Relaxed crystal structures

Gd2Mo4O15 (P21/c), relaxed in r2SCAN+U:
{"group": "P2_1/c", "cell": {"a": 7.338, "b": 9.511, "c": 10.784, "beta": 117.4}, "sites": [["Gd", "4e", 0.6198, 0.1344, 0.2884], ["Mo", "4e", 0.2183, 0.1822, 0.4498], ["Mo", "4e", 0.2376, 0.9197, 0.0114], ["O", "2a", 0, 0, 0], ["O", "4e", 0.4262, 0.9056, 0.1893], ["O", "4e", 0.2999, 0.9699, 0.8796], ["O", "4e", 0.1844, 0.7434, -0.0212], ["O", "4e", 0.3652, 0.1485, 0.3615], ["O", "4e", -0.0403, 0.2147, 0.3318], ["O", "4e", 0.2299, 0.0366, 0.5521], ["O", "4e", 0.3325, 0.3269, 0.5684]]}
